Relaxed point defects in AgInSi2O6 (C2/c)

Each is one defect in a periodic cell, named by the atoms that it adds and removes. Nearby atoms may have rearranged, and its site needn't be the most stable one. Unless it was free, the lattice is the bulk crystal's, which may come from another functional.

O in place of one Si atom (Ag8In8O49Si15, charge -3, atomic moments summing to 0.9 μB), loosely relaxed in r2SCAN:
80
Lattice="-9.9896 0 -0.0101 -1.5693 9.2808 5.1516 1.5693 9.2808 -5.1516" pbc="T T T"
O -7.498 9.74 -4.423
Ag -5.34 9.253 -4.037
In -8.756 8.191 -3.9
Si -1.723 9.998 -3.824
O -0.38 6.864 -3.558
O -5.226 11.583 -3.549
O -0.173 9.875 -3.324
O -2.664 9.266 -2.693
O -0.794 4.502 -2.472
O -7.593 4.661 -2.525
O -0.756 13.814 -2.453
O -5.403 8.614 -2.172
O -3.251 3.904 -1.764
O -8.171 8.504 -1.811
O -3.228 13.223 -1.739
O -7.999 11.606 -1.586
O -2.983 6.904 -1.444
Si -1.686 3.763 -1.298
In -4.654 5.687 -1.306
Ag 0.364 6.531 -1.294
Si -2.552 8.423 -1.287
In -9.562 10.239 -1.343
Ag -4.834 10.96 -1.331
Si -1.672 13.115 -1.275
Ag -9.369 15.741 -1.331
Si -6.647 8.298 -1.235
Si -7.515 13.083 -1.232
In -4.657 14.938 -1.204
O -1.197 2.266 -1.06
Si -7.556 3.776 -1.009
O -1.11 11.649 -0.963
O -6.169 16.335 -0.98
O -0.975 8.58 -0.809
O -5.935 3.952 -0.708
O -6.351 6.812 -0.663
O -5.961 13.194 -0.738
O -8.559 4.863 -0.21
O -3.409 9.173 -0.09
O -6.494 9.465 -0.075
O -8.432 13.659 0.007
O -1.524 4.582 0.132
O -1.533 13.986 0.123
O -8.997 9.946 0.69
O -3.973 5.292 0.77
O -4.024 14.542 0.794
O -7.825 3.092 0.85
O -3.841 11.491 1.004
O -8.86 16.001 0.98
O -3.763 2.222 1.098
Si -7.423 10.021 1.132
Ag -10.137 2.582 1.198
O -8.835 6.892 1.185
In -0.397 8.261 1.237
In -5.279 3.685 1.331
Si -2.423 5.359 1.27
Ag -5.347 7.378 1.343
Si -3.286 10.027 1.318
Ag -10.346 12.065 1.305
In -5.373 12.891 1.32
Si -2.481 14.668 1.291
Si -8.303 5.388 1.354
Si -8.309 14.561 1.404
O -1.895 6.832 1.564
O -6.924 11.469 1.584
O -1.739 9.911 1.818
O -6.731 14.537 1.831
O -6.751 5.316 1.884
O -7.21 8.859 2.253
O -4.213 9.299 2.475
O -9.254 4.739 2.572
O -9.731 8.578 3.224
O -9.764 11.725 3.476
O -4.622 6.968 3.607
Si -8.12 8.482 3.568
Si -4.067 8.439 3.888
In -11.08 10.183 3.913
Ag -6.136 11.154 3.865
O -2.51 8.459 4.32
O -7.79 9.775 4.476
O -4.944 9.182 5.055

O in place of one Si atom (Ag8In8O49Si15, charge -5, atomic moments summing to 0.9 μB), loosely relaxed in r2SCAN:
80
Lattice="-9.9896 0 -0.0101 -1.5693 9.2808 5.1516 1.5693 9.2808 -5.1516" pbc="T T T"
O -7.503 9.72 -4.651
In -8.759 8.305 -3.942
Ag -4.914 8.714 -3.86
Si -1.79 10.055 -3.84
O -0.313 6.891 -3.578
O -0.222 10.044 -3.399
O -2.596 9.155 -2.751
O -0.874 13.833 -2.453
O -0.806 4.565 -2.443
O -6.036 9.846 -2.419
O -4.651 8.011 -1.876
O -8.135 8.647 -1.9
O -3.278 3.905 -1.777
O -3.329 13.229 -1.717
Si -6.417 8.499 -1.469
Ag -4.662 11.232 -1.497
O -8.112 11.685 -1.476
In 0.378 10.206 -1.369
Ag -9.434 15.79 -1.363
Si -1.706 3.785 -1.296
Si -7.59 3.912 -1.289
In -4.64 5.852 -1.341
Ag -9.283 6.635 -1.307
O -2.681 6.697 -1.273
Si -2.699 8.314 -1.321
Si -1.756 13.123 -1.276
O -1.21 2.282 -1.174
Si -7.562 13.144 -1.194
In -4.73 15.052 -1.162
O -6.557 6.869 -1.08
O -1.183 11.657 -0.984
O -6.03 4.012 -0.795
O -1.044 8.62 -0.829
O -6.191 16.493 -0.782
O -6.014 13.299 -0.668
O -8.56 4.66 -0.217
O -3.409 9.138 -0.061
O -6.369 9.285 0.015
O -8.499 13.747 0.018
O -1.598 13.981 0.129
O -1.586 4.492 0.184
O -8.942 9.858 0.635
O -4.065 5.258 0.748
O -4.04 14.62 0.826
O -3.81 11.526 0.928
O -8.764 16.159 0.94
O -8.886 6.685 1.073
In -0.374 8.132 1.138
Si -7.377 9.943 1.098
O -4.063 2.211 1.17
Si -2.503 5.341 1.241
Ag -5.343 7.424 1.175
Ag -10.279 12.008 1.191
Ag -9.557 2.424 1.264
In -5.541 3.752 1.327
Si -3.277 10.052 1.275
In -5.369 12.887 1.331
Si -8.297 14.697 1.342
Si -2.487 14.717 1.319
Si -8.223 5.175 1.409
O -6.903 11.426 1.499
O -1.97 6.811 1.572
O -7.566 3.504 1.651
O -1.722 9.924 1.753
O -6.758 14.525 1.829
O -6.691 5.71 1.915
O -7.227 8.923 2.365
O -4.23 9.375 2.443
O -9.285 14.064 2.466
O -9.326 4.885 2.697
O -9.74 8.583 3.126
O -9.694 11.753 3.415
O -4.706 7.05 3.6
Si -8.187 8.601 3.658
Si -4.12 8.51 3.847
In -11.12 10.22 3.779
Ag -6.316 11.211 3.861
O -2.571 8.462 4.267
O -7.94 9.831 4.663
O -4.984 9.303 4.998

O in place of one In atom (Ag8In7O49Si16, charge +1), loosely relaxed in r2SCAN:
80
Lattice="-9.9896 0 -0.0101 -1.5693 9.2808 5.1516 1.5693 9.2808 -5.1516" pbc="T T T"
O -4.94 9.383 -5.089
O -7.457 9.896 -4.412
Ag -3.794 7.37 -3.937
Si -5.904 9.968 -3.897
Si -1.729 10.083 -3.932
In 1.108 8.256 -3.808
O -0.495 6.995 -3.602
O -5.362 11.426 -3.465
O -0.181 10.043 -3.393
O -2.755 9.486 -2.782
O -5.846 9.047 -2.528
O -0.716 13.611 -2.479
O -3.188 3.968 -1.814
O -3.206 13.179 -1.79
O -3.147 7.098 -1.74
O -8.304 8.464 -1.67
O -8.012 11.704 -1.72
Si -1.609 3.835 -1.366
Si -2.589 8.567 -1.408
Si -7.544 3.875 -1.271
In -4.593 5.623 -1.269
Si -6.694 8.438 -1.263
In 0.392 10.415 -1.322
Ag -4.738 11.16 -1.274
Si -7.514 13.166 -1.292
In -4.539 14.894 -1.297
Ag -9.262 15.927 -1.281
O -0.988 8.733 -1.175
Si -1.679 13.143 -1.224
O -1.079 2.369 -1.007
O -6.045 16.344 -0.962
O -6.136 6.988 -0.88
O -5.982 3.93 -0.768
O -5.969 13.259 -0.774
O -1.143 11.708 -0.745
O -3.426 9.217 -0.163
O -8.447 4.525 -0.059
O -8.447 13.803 -0.089
Ag -9.779 7.687 -0.034
O -1.487 4.693 0.059
O -6.527 9.42 0.053
O -1.53 14.143 0.06
O -8.983 10.125 0.663
O -3.794 2.285 0.835
O -3.979 5.257 0.776
O -3.971 11.509 0.828
O -4.018 14.6 0.762
O -1.569 7.528 0.931
O -8.87 16.154 0.955
Ag -10.179 2.716 1.146
O -8.435 6.939 1.151
Si -7.477 10.118 1.227
Si -3.3 10.101 1.237
In -5.388 3.536 1.29
Si -2.456 5.12 1.271
Si -8.202 5.366 1.327
Ag -5.518 7.421 1.344
In -5.388 12.97 1.293
Si -8.321 14.685 1.312
Si -2.459 14.768 1.28
Ag -10.407 11.981 1.372
O -6.909 11.574 1.617
O -1.785 10.207 1.747
O -6.673 5.157 1.842
O -6.766 14.624 1.817
O -1.763 6.542 1.872
O -4.168 9.36 2.434
O -9.218 4.804 2.495
O -9.243 14.016 2.482
O -7.323 9.238 2.626
O -2.289 13.822 2.612
O -9.774 8.546 3.367
O -4.601 7.016 3.452
O -9.664 11.692 3.491
Si -8.226 8.508 3.793
Si -4.061 8.48 3.833
In -1.149 10.129 3.75
Ag -6.136 11.154 3.779
O -2.522 8.537 4.368
O -4.992 9.175 5

O in place of one In atom (Ag8In7O49Si16, charge -1, atomic moments summing to 1.9 μB), loosely relaxed in r2SCAN:
80
Lattice="-9.9896 0 -0.0101 -1.5693 9.2808 5.1516 1.5693 9.2808 -5.1516" pbc="T T T"
O -7.433 9.9 -4.419
Ag -3.711 7.417 -3.897
Si -5.879 10.029 -3.933
In -8.838 8.231 -3.788
Si -1.711 10.075 -3.833
O -0.455 6.949 -3.695
O -5.377 11.504 -3.56
O -0.15 9.991 -3.37
O -2.632 9.376 -2.661
O -5.703 9.119 -2.563
O -0.668 13.718 -2.551
O -3.204 3.963 -1.899
O -3.189 13.254 -1.865
O -8.175 8.638 -1.822
O -3.02 7.004 -1.676
O -8.039 11.726 -1.75
Si -1.644 3.798 -1.42
In -4.588 5.613 -1.367
Si -7.511 13.181 -1.356
Si -7.558 3.898 -1.285
Si -6.634 8.496 -1.34
Si -2.436 8.452 -1.281
In -9.548 10.299 -1.313
Ag -4.498 11.078 -1.345
Si -1.641 13.123 -1.349
In -4.579 14.903 -1.331
Ag 0.351 15.862 -1.287
O -1.176 2.283 -1.207
O -6.087 7.033 -0.987
O -1.152 11.647 -0.989
O -0.874 8.614 -0.884
O -6.08 16.322 -0.945
O -5.989 3.968 -0.813
O -5.954 13.236 -0.84
O -8.45 4.601 -0.102
O -3.381 9.092 -0.082
O -8.431 13.802 -0.136
O -6.519 0.138 0.005
O -6.471 9.42 0.029
O -1.502 14.055 0.015
O -1.55 4.487 0.076
O -4.028 5.193 0.659
O -8.902 10.23 0.712
O -3.99 14.554 0.708
O -1.836 6.809 0.881
O -3.775 11.486 0.895
O -8.847 16.146 0.902
O -3.828 2.261 0.996
O -8.531 7.045 1.03
Ag -10.29 2.751 1.154
In -5.415 3.6 1.237
Si -2.498 5.266 1.194
Ag -10.178 8.341 1.181
Si -7.377 10.108 1.229
In -5.311 12.91 1.204
Si -2.435 14.719 1.225
Si -8.252 5.499 1.259
Ag -5.352 7.409 1.273
Si -3.248 10.021 1.283
Ag -0.442 12.069 1.301
Si -8.3 14.679 1.259
O -6.773 11.529 1.648
O -6.739 14.597 1.736
O -6.704 5.284 1.778
O -1.689 9.922 1.761
O -2.65 6.867 2.104
O -9.218 14.012 2.442
O -9.209 4.883 2.47
O -4.183 9.377 2.485
O -7.304 9.174 2.596
O -2.287 13.821 2.595
O -9.772 8.526 3.337
O -4.671 7.063 3.578
O -9.651 11.693 3.585
Si -8.198 8.486 3.789
In -11.13 10.215 3.811
Si -4.084 8.514 3.894
Ag -6.105 11.159 3.866
O -2.53 8.583 4.409
O -5.004 9.225 5.059

O in place of one In atom (Ag8In7O49Si16, charge -3), loosely relaxed in r2SCAN:
80
Lattice="-9.9896 0 -0.0101 -1.5693 9.2808 5.1516 1.5693 9.2808 -5.1516" pbc="T T T"
O -4.883 9.364 -5.054
O -7.438 9.888 -4.405
In -8.767 8.198 -3.935
Si -5.901 9.973 -3.917
Ag -3.839 7.365 -3.835
Si -1.732 9.984 -3.805
O -0.35 6.85 -3.622
O -5.415 11.463 -3.554
O -0.184 9.863 -3.318
O -2.694 9.306 -2.658
O -7.653 4.679 -2.6
O -5.759 9.079 -2.522
O -0.749 13.794 -2.471
O -0.721 4.622 -2.366
O -3.162 3.852 -1.781
O -8.216 8.531 -1.827
O -3.212 13.243 -1.767
O -3.116 6.996 -1.59
O -8.062 11.65 -1.514
Ag -4.717 11.049 -1.411
Si -6.676 8.417 -1.31
Si -1.649 13.095 -1.291
In -4.57 14.902 -1.258
Si -7.518 3.79 -1.216
Si -1.615 3.835 -1.218
In -4.587 5.545 -1.248
Ag 0.353 6.52 -1.173
Si -2.507 8.448 -1.231
In 0.371 10.151 -1.228
Si -7.556 13.142 -1.202
O -1.17 11.592 -1.052
O -6.13 6.956 -0.952
O -0.937 8.486 -0.888
O -6.108 16.284 -0.93
O -5.959 3.884 -0.734
O -6.004 13.29 -0.72
O -1.044 2.452 -0.626
O -3.441 18.419 -0.069
O -8.421 4.471 -0.024
O -3.352 9.173 -0.046
O -8.472 13.796 -0.013
O -1.568 4.833 0.106
O -6.545 9.305 0.078
O -1.528 13.896 0.148
O -4.304 11.273 0.667
O -4.067 5.123 0.772
O -8.988 9.973 0.758
O -3.986 14.517 0.815
O -3.843 2.176 1.023
O -8.755 6.834 1.034
O -8.739 16.166 1.146
Ag -5.012 7.469 1.185
In -5.398 3.542 1.349
Si -2.533 5.395 1.31
Si -7.461 10.006 1.265
Si -3.234 10.187 1.332
Ag -10.208 11.949 1.259
In -5.397 12.856 1.309
Si -2.427 14.638 1.308
Si -8.283 5.357 1.367
Si -8.309 14.666 1.366
Ag -10.353 2.725 1.452
O -2.355 6.942 1.519
Ag -0.465 7.975 1.466
O -6.972 11.485 1.66
O -1.627 9.529 1.775
O -6.733 5.221 1.861
O -6.745 14.502 1.865
O -2.376 11.424 2.043
O -9.234 4.706 2.538
O -4.182 9.445 2.535
O -7.305 9.101 2.647
O -4.644 7.04 3.546
O -9.784 8.606 3.491
O -9.58 11.59 3.649
In -1.219 10.258 3.783
Si -8.238 8.465 3.853
Si -4.068 8.497 3.878
Ag -6.148 11.06 3.875
O -2.538 8.602 4.397

O in place of one In atom (Ag8In7O49Si16, charge -2, atomic moments summing to 0.9 μB), loosely relaxed in r2SCAN:
80
Lattice="-9.9896 0 -0.0101 -1.5693 9.2808 5.1516 1.5693 9.2808 -5.1516" pbc="T T T"
O -4.891 9.34 -5.007
O -7.425 9.903 -4.338
In -8.776 8.184 -3.886
Si -5.877 9.965 -3.854
Ag -3.743 7.367 -3.839
Si -1.74 10.008 -3.774
O -0.408 6.895 -3.683
Ag -8.802 11.942 -3.68
O -5.373 11.457 -3.513
O -0.181 9.904 -3.293
O -2.708 9.394 -2.591
O -0.715 13.726 -2.562
O -0.679 4.645 -2.437
O -5.754 9.103 -2.448
O -3.182 3.812 -1.837
O -8.235 8.514 -1.792
O -3.196 13.23 -1.822
O -3.129 7.04 -1.601
O -8.106 11.668 -1.563
Si -1.566 3.593 -1.457
Ag -4.674 11.074 -1.38
Si -7.526 3.831 -1.254
In -4.557 5.537 -1.297
Si -6.69 8.381 -1.281
Si -1.625 13.108 -1.342
In -4.564 14.892 -1.294
Si -2.543 8.485 -1.186
In -9.619 10.143 -1.192
Si -7.559 13.151 -1.234
Ag 0.108 6.48 -1.142
O -6.132 6.922 -0.95
O -1.146 11.618 -0.999
O -0.964 8.527 -0.862
O -6.1 16.259 -0.909
O -5.967 3.889 -0.762
O -5.991 13.226 -0.774
O -0.888 2.405 -0.503
O -8.421 4.542 -0.069
O -8.452 13.832 -0.056
O -1.563 4.635 -0.031
O -3.383 9.153 0.044
O -3.448 18.404 -0.019
O -6.566 9.274 0.106
O -1.509 13.95 0.077
O -4.101 11.356 0.601
O -4.032 5.147 0.731
O -9.008 10 0.824
O -3.982 14.498 0.761
O -3.831 2.197 1.005
O -8.833 6.88 1.063
O -8.713 16.203 1.144
Si -2.445 5.287 1.172
Ag -4.946 7.422 1.18
Si -2.424 14.663 1.247
In -5.394 3.574 1.295
Si -8.304 5.39 1.339
Si -7.459 9.986 1.295
Ag -0.428 11.965 1.327
In -5.391 12.86 1.276
Si -8.292 14.692 1.333
O -2.178 6.843 1.36
Si -3.256 10.193 1.447
Ag -0.458 8.075 1.473
O -6.905 11.452 1.633
O -6.749 5.279 1.824
O -1.645 9.7 1.806
O -6.731 14.507 1.824
O -9.239 4.679 2.485
O -2.836 11.569 2.451
O -9.215 13.969 2.499
O -4.236 9.387 2.552
O -7.307 9.106 2.69
O -9.763 8.582 3.518
O -4.612 7.011 3.576
O -9.613 11.633 3.607
Si -8.216 8.446 3.898
Si -4.077 8.476 3.929
In -11.127 10.185 3.857
Ag -6.148 11.059 3.884
O -2.538 8.607 4.423

O in place of one In atom (Ag8In7O49Si16, charge -4, atomic moments summing to 1 μB), loosely relaxed in r2SCAN:
80
Lattice="-9.9896 0 -0.0101 -1.5693 9.2808 5.1516 1.5693 9.2808 -5.1516" pbc="T T T"
O -4.876 9.328 -5.005
O -7.434 9.832 -4.359
In -8.785 8.187 -3.886
Si -5.902 9.938 -3.879
Ag -3.772 7.356 -3.825
Si -1.742 9.983 -3.761
O -0.423 6.916 -3.723
O -5.425 11.446 -3.572
O -0.195 9.857 -3.284
O -2.723 9.361 -2.597
O -5.772 9.057 -2.48
O -0.708 13.76 -2.538
O -0.665 4.738 -2.379
O -3.189 3.827 -1.839
O -8.235 8.501 -1.786
O -3.173 13.268 -1.799
O -3.139 7.04 -1.588
Si -1.549 3.552 -1.497
Ag -4.686 11.015 -1.475
O -8.04 11.663 -1.514
In -4.541 5.506 -1.278
Si -6.692 8.363 -1.278
Si -1.611 13.125 -1.329
In -4.551 14.904 -1.29
Si -7.51 3.78 -1.226
Si -2.538 8.484 -1.165
In -9.598 10.168 -1.217
Si -7.536 13.16 -1.217
Ag 0.094 6.488 -1.046
O -6.121 6.905 -0.96
O -1.142 11.627 -1.025
O -0.956 8.547 -0.884
O -6.083 16.28 -0.921
O -5.952 3.856 -0.747
O -5.984 13.296 -0.744
O -0.942 2.346 -0.533
O -8.396 4.492 -0.041
O -1.583 4.621 -0.044
O -8.459 13.822 -0.042
O -3.456 18.401 -0.017
O -6.572 9.25 0.11
O -3.362 9.151 0.061
O -1.494 13.947 0.107
O -4.264 11.28 0.54
O -4.049 5.077 0.739
O -8.995 10.041 0.789
O -3.966 14.511 0.771
O -3.844 2.171 1.034
O -8.717 6.868 1.041
Ag -4.81 7.461 1.127
Si -2.459 5.267 1.159
O -8.752 16.157 1.177
In -5.401 3.536 1.334
Si -8.261 5.381 1.344
O -2.247 6.819 1.333
Si -7.463 10.006 1.28
Ag -0.445 11.952 1.348
In -5.355 12.845 1.272
Si -2.414 14.672 1.275
Si -3.262 10.314 1.442
Si -8.297 14.657 1.358
Ag -10.357 2.763 1.481
Ag -0.475 8.051 1.481
O -6.916 11.469 1.637
O -6.713 5.224 1.84
O -1.693 9.784 1.814
O -6.733 14.5 1.839
O -2.847 11.769 2.294
O -9.205 4.724 2.524
O -9.205 13.914 2.521
O -4.227 9.508 2.599
O -7.322 9.135 2.687
O -4.657 7.069 3.511
O -9.774 8.577 3.542
O -9.581 11.579 3.648
Si -8.228 8.457 3.885
Si -4.085 8.512 3.91
In -1.181 10.185 3.852
Ag -6.115 11.066 3.878
O -2.549 8.562 4.41

Ag in place of one O atom (Ag9In8O47Si16, charge +1), loosely relaxed in r2SCAN:
80
Lattice="-9.9896 0 -0.0101 -1.5693 9.2808 5.1516 1.5693 9.2808 -5.1516" pbc="T T T"
O -4.9 9.322 -5.107
O -7.445 9.791 -4.418
Ag -3.75 7.367 -3.904
In 1.137 8.212 -3.852
Si -5.896 9.796 -3.909
Si -1.722 10.026 -3.832
O -0.423 6.879 -3.531
O -0.17 9.917 -3.336
Ag -6.158 12.021 -3.244
O -7.671 4.775 -2.596
O -2.666 9.396 -2.629
O -5.699 8.934 -2.532
O -0.696 13.82 -2.537
O -3.226 3.94 -1.834
O -8.224 8.593 -1.816
O -3.173 13.284 -1.81
O -8.075 11.769 -1.692
O -3.028 6.997 -1.612
Ag -4.344 11.074 -1.499
Si -1.672 3.852 -1.339
In -4.589 5.631 -1.299
Ag 0.344 6.472 -1.271
Si -6.685 8.418 -1.296
Si -2.512 8.465 -1.255
In -9.573 10.277 -1.305
Si -1.615 13.167 -1.327
In -4.567 14.928 -1.296
Ag -9.594 15.815 -1.294
Si -7.519 3.874 -1.222
Si -7.576 13.239 -1.224
O -6.166 16.268 -1.053
O -1.114 11.685 -0.992
O -1.152 2.387 -0.943
O -6.196 6.946 -0.901
O -0.955 8.596 -0.778
O -6.002 13.281 -0.786
O -5.954 3.951 -0.747
O -3.441 9.124 -0.064
O -3.454 18.412 -0.057
O -8.437 4.551 -0.008
O -1.516 4.789 0.022
O -6.522 9.401 0.02
O -8.502 13.806 -0.018
O -1.49 14.07 0.052
O -9.001 9.988 0.737
O -4.008 14.559 0.743
O -3.985 5.316 0.75
O -3.857 11.508 0.865
O -3.755 2.237 0.967
O -8.78 6.998 0.954
O -8.821 16.177 0.997
Si -2.429 5.447 1.234
Si -7.438 10.066 1.221
Si -2.454 14.676 1.242
Ag -0.568 2.796 1.296
In -5.248 3.639 1.274
Si -8.298 5.534 1.332
Ag -5.344 7.433 1.282
In -0.396 8.323 1.277
Si -3.318 10.064 1.296
Ag -10.361 12.074 1.306
In -5.38 12.894 1.252
Si -8.315 14.709 1.361
O -1.926 6.923 1.577
O -6.938 11.542 1.572
O -6.753 5.305 1.822
O -1.761 9.99 1.803
O -6.75 14.589 1.812
O -9.244 4.869 2.532
O -4.236 9.438 2.518
O -7.293 9.166 2.604
O -2.308 13.749 2.603
O -9.783 8.625 3.312
O -4.605 7.035 3.515
O -9.625 11.68 3.63
Si -8.222 8.47 3.767
Ag -6.155 11.121 3.842
Si -4.095 8.506 3.88
In -1.186 10.273 3.868
O -2.543 8.597 4.379

Ag in place of one O atom (Ag9In8O47Si16, charge +3), loosely relaxed in r2SCAN:
80
Lattice="-9.9896 0 -0.0101 -1.5693 9.2808 5.1516 1.5693 9.2808 -5.1516" pbc="T T T"
O -7.529 10.009 -4.197
Ag -4.15 7.634 -3.948
In -8.747 8.171 -3.851
Si -1.769 10.023 -3.796
O -5.44 11.618 -3.59
O -0.349 6.882 -3.526
O -0.212 9.894 -3.313
Si -6.579 10.647 -3.042
O -2.73 9.5 -2.562
O -0.655 13.786 -2.617
O -5.858 9.381 -2.275
O -3.183 4.02 -1.862
O -7.584 11.437 -1.867
O -3.106 13.233 -1.847
O -3.17 7.096 -1.745
O -8.252 8.522 -1.748
Si -1.626 3.904 -1.381
In -4.6 5.626 -1.364
Si -1.547 13.163 -1.363
O -8.062 2.422 -1.31
In 0.392 10.181 -1.303
Ag -4.237 11.146 -1.326
Si -7.33 13.038 -1.349
In -4.46 14.909 -1.256
Ag 0.301 15.752 -1.293
Si -7.5 3.924 -1.242
Ag 0.254 6.515 -1.217
Si -6.699 8.44 -1.202
Si -2.601 8.496 -1.25
O -6.157 6.969 -1.01
O -0.97 11.709 -1.012
O -6.131 16.245 -0.958
O -1.194 2.425 -0.943
O -5.945 3.976 -0.751
O -1.017 8.553 -0.779
O -5.808 13.178 -0.84
Ag -6.478 0.838 -0.242
O -8.364 4.89 -0.156
O -8.344 13.541 -0.173
O -1.461 4.892 -0.051
O -1.453 14.088 0
O -3.513 18.355 0.012
O -3.426 9.094 0.054
O -6.569 9.268 0.199
O -3.96 5.326 0.7
O -9.029 9.983 0.746
O -3.961 14.588 0.757
O -8.855 15.991 0.84
O -3.829 2.218 0.931
O -3.836 11.531 0.974
Si -2.412 5.454 1.178
In -5.354 12.933 1.247
Si -8.284 14.533 1.197
Si -2.401 14.694 1.219
In -5.301 3.672 1.273
Ag -5.188 7.416 1.26
In -0.57 8.428 1.286
Si -7.468 10.063 1.297
Ag -0.86 2.815 1.359
Si -8.18 5.409 1.379
Si -3.352 10.076 1.395
Ag -0.479 12.06 1.363
O -1.907 6.91 1.605
O -8.64 6.999 1.621
O -6.905 11.511 1.641
O -6.736 14.552 1.717
O -6.642 5.309 1.847
O -1.792 10.047 1.914
O -9.148 4.568 2.396
O -9.189 13.861 2.406
O -4.264 9.455 2.616
O -2.234 13.732 2.559
O -7.381 9.126 2.666
Si -8.365 7.874 3.063
O -9.827 8.557 3.325
O -4.526 7.021 3.543
Ag -5.824 11.197 3.77
Si -4.092 8.5 3.964
In -11.196 10.325 4
O -2.537 8.659 4.459

Ag in place of one O atom (Ag9In8O47Si16, charge -1), loosely relaxed in r2SCAN:
80
Lattice="-9.9896 0 -0.0101 -1.5693 9.2808 5.1516 1.5693 9.2808 -5.1516" pbc="T T T"
O -7.542 9.487 -4.586
Si -6.088 9.89 -3.98
Ag -3.913 7.417 -3.861
In 1.065 8.125 -3.87
Si -1.677 10.028 -3.881
O -0.524 6.906 -3.439
O -0.145 9.878 -3.348
Ag -6.086 12.057 -3.277
O -2.642 9.38 -2.701
O -7.7 4.767 -2.554
O -5.764 8.987 -2.608
O -0.774 4.488 -2.47
O -0.627 13.887 -2.439
O -3.264 3.961 -1.8
O -8.254 8.596 -1.818
O -3.077 13.507 -1.663
O -3.09 7.025 -1.593
Ag -4.265 11.198 -1.506
O -8.069 11.753 -1.513
Si -6.696 8.454 -1.354
Si -1.719 3.81 -1.3
Ag 0.381 6.479 -1.252
Si -2.54 8.496 -1.299
In -9.584 10.313 -1.329
In -4.613 14.951 -1.271
Ag -9.509 15.862 -1.292
Si -7.54 3.875 -1.171
In -4.624 5.606 -1.219
Si -7.584 13.237 -1.183
Si -1.557 13.272 -1.213
O -1.254 2.305 -1.054
O -6.204 6.98 -0.964
O -6.209 16.318 -0.99
O -1.098 11.758 -0.929
O -0.989 8.634 -0.805
O -5.979 3.954 -0.724
O -6.026 13.344 -0.713
O -3.464 9.197 -0.121
O -6.554 0.13 0.013
O -8.454 4.626 -0.008
O -6.53 9.403 -0.002
O -8.519 13.809 0.023
O -1.52 4.676 0.095
O -1.418 14.13 0.201
O -9.009 9.977 0.723
O -3.973 5.251 0.809
O -4.029 14.582 0.794
O -3.541 2.265 0.891
O -3.848 11.559 0.9
O -8.855 7.001 0.973
O -8.855 16.135 1.05
Ag -10.284 2.631 1.179
Ag -5.38 7.416 1.229
In -0.435 8.337 1.239
Si -7.446 10.055 1.202
Si -2.417 5.406 1.275
Si -3.344 10.09 1.271
Ag -10.335 12.06 1.335
In -5.398 12.91 1.289
Si -2.494 14.685 1.322
In -5.193 3.484 1.446
Si -8.319 5.558 1.37
Si -8.336 14.682 1.411
O -1.937 6.909 1.516
O -6.938 11.522 1.585
O -1.792 9.974 1.775
O -6.783 5.477 1.852
O -6.775 14.571 1.866
O -4.284 9.448 2.458
O -9.251 4.878 2.578
O -7.309 9.156 2.589
O -9.798 8.637 3.252
O -4.707 7.073 3.455
O -9.683 11.702 3.61
Si -8.254 8.512 3.773
Si -4.153 8.516 3.818
In -1.234 10.254 3.846
Ag -6.288 11.155 3.921
O -2.608 8.525 4.301
O -5.044 9.137 5.054

Ag in place of one O atom (Ag9In8O47Si16, charge -3), loosely relaxed in r2SCAN:
80
Lattice="-9.9896 0 -0.0101 -1.5693 9.2808 5.1516 1.5693 9.2808 -5.1516" pbc="T T T"
O -7.744 10.058 -4.296
Ag -4.359 7.848 -3.882
In -8.722 8.166 -3.87
Si -1.602 9.947 -3.785
O -0.247 6.746 -3.649
Si -6.335 10.557 -3.533
O -0.162 9.556 -3.164
O -2.679 9.365 -2.65
O -6.75 11.775 -2.556
O -5.853 9.294 -2.493
O -0.738 13.768 -2.501
O -3.228 13.253 -1.861
O -3.167 3.969 -1.842
O -8.227 8.528 -1.726
O -3.038 7.017 -1.632
Ag -4.414 11.18 -1.455
Si -7.526 3.976 -1.387
Si -7.453 12.964 -1.417
Si -1.695 13.024 -1.368
Si -1.619 3.81 -1.344
In -4.561 5.659 -1.288
Ag 0.324 6.482 -1.318
Si -6.664 8.544 -1.291
In -4.604 14.873 -1.321
Ag -9.429 15.744 -1.346
Si -2.541 8.476 -1.249
In 0.327 10.187 -1.233
O -1.12 2.321 -1.069
O -1.367 11.493 -1.06
O -8.638 11.934 -1.01
O -6.025 16.377 -0.986
O -6.008 4.174 -0.916
O -6.037 7.129 -0.928
O -1.008 8.527 -0.703
O -5.951 13.23 -0.73
O -8.238 14.123 -0.216
O -8.472 4.508 -0.142
O -3.454 9.154 -0.058
O -6.491 9.585 -0.043
O -1.489 13.86 0.048
O -3.256 18.3 0.007
Ag -6.217 1.17 0.066
O -1.506 4.699 0.054
O -3.987 5.254 0.748
O -3.961 14.513 0.728
O -9.009 9.872 0.777
O -8.866 6.829 0.888
O -3.872 11.471 1.037
In -5.215 3.359 1.121
Ag -10.018 12.135 1.065
O -8.554 16.36 1.117
O -3.179 2.247 1.193
Si -7.436 10.059 1.196
Si -2.413 14.582 1.201
Si -8.17 14.807 1.243
Si -8.328 5.366 1.276
Si -2.445 5.364 1.253
Ag -5.459 7.358 1.348
In -10.35 8.227 1.342
Si -3.279 10.022 1.348
In -5.41 12.901 1.272
Ag -0.771 2.687 1.443
O -1.941 6.846 1.569
O -7.003 11.538 1.613
O -6.792 5.269 1.788
O -1.72 9.928 1.823
O -6.645 14.645 1.805
O -7.204 8.888 2.313
O -9.22 14.152 2.364
O -9.303 4.753 2.454
O -4.164 9.295 2.543
O -2.263 13.764 2.631
O -9.657 8.64 3.33
O -9.636 11.788 3.389
O -4.515 6.915 3.574
Si -8.012 8.619 3.756
Ag -5.747 11.124 3.822
Si -3.97 8.375 3.914
In -11.03 10.284 3.871
O -2.39 8.472 4.328
